Relaxed point defects in Sc4P3 (I4/mmm)

Each is one defect in a periodic cell, named by the atoms that it adds and removes. Nearby atoms may have rearranged, and its site needn't be the most stable one. Unless it was free, the lattice is the bulk crystal's, which may come from another functional.

One interstitial He atom (HeP24Sc32), relaxed in r2SCAN with the lattice free:
57
Lattice="-10.4977 -0.0001 0 5.2488 5.2489 10.4842 0.0001 20.9953 20.9685" pbc="T T T"
P -5.233 2.595 2.615
P 0.016 2.605 2.634
Sc -7.851 5.233 5.249
Sc -2.615 5.233 5.248
P -5.233 5.233 5.259
Sc 0.016 5.233 7.677
Sc -5.233 5.233 7.796
P -2.595 5.233 7.904
P 2.627 5.233 7.904
P 0.016 7.844 7.904
Sc -7.856 7.858 7.942
P -5.233 7.853 7.884
Sc -2.609 7.858 7.942
P -2.594 7.843 10.501
P 2.626 7.843 10.501
Sc -5.233 7.943 10.501
Sc 0.016 8.264 10.501
Sc -7.771 10.482 10.501
Sc -2.694 10.481 10.501
Sc -2.609 7.858 13.061
Sc 2.641 7.858 13.061
Sc -5.233 10.482 13.149
P -2.605 10.481 13.119
P 2.637 10.482 13.118
P -5.233 13.11 13.118
Sc 0.016 10.482 13.207
P -5.233 10.481 15.689
Sc -5.233 13.112 15.733
P -5.233 15.73 15.744
Sc 0.016 13.099 15.754
Sc -7.85 15.73 15.754
Sc -2.615 15.73 15.754
P 0.016 15.73 15.798
Sc -5.233 15.73 18.28
Sc 0.016 15.73 18.338
P -2.612 15.73 18.369
P 2.644 15.73 18.368
Sc -7.858 18.354 18.426
P -5.233 18.368 18.388
Sc -2.607 18.354 18.426
P 0.016 18.359 18.369
Sc -5.233 17.947 20.986
Sc 0.016 18.268 20.986
P -7.843 18.369 20.986
P -2.623 18.369 20.986
Sc -8.264 20.979 20.986
He -5.229 20.975 20.985
Sc -2.2 20.979 20.986
Sc -2.607 18.354 23.545
Sc 2.64 18.354 23.545
P -5.233 18.368 23.583
P -7.844 20.979 23.583
P -2.621 20.979 23.583
Sc 0.016 20.979 23.691
Sc -5.233 20.979 23.81
Sc -5.233 23.61 26.239
Sc 0.016 23.597 26.217
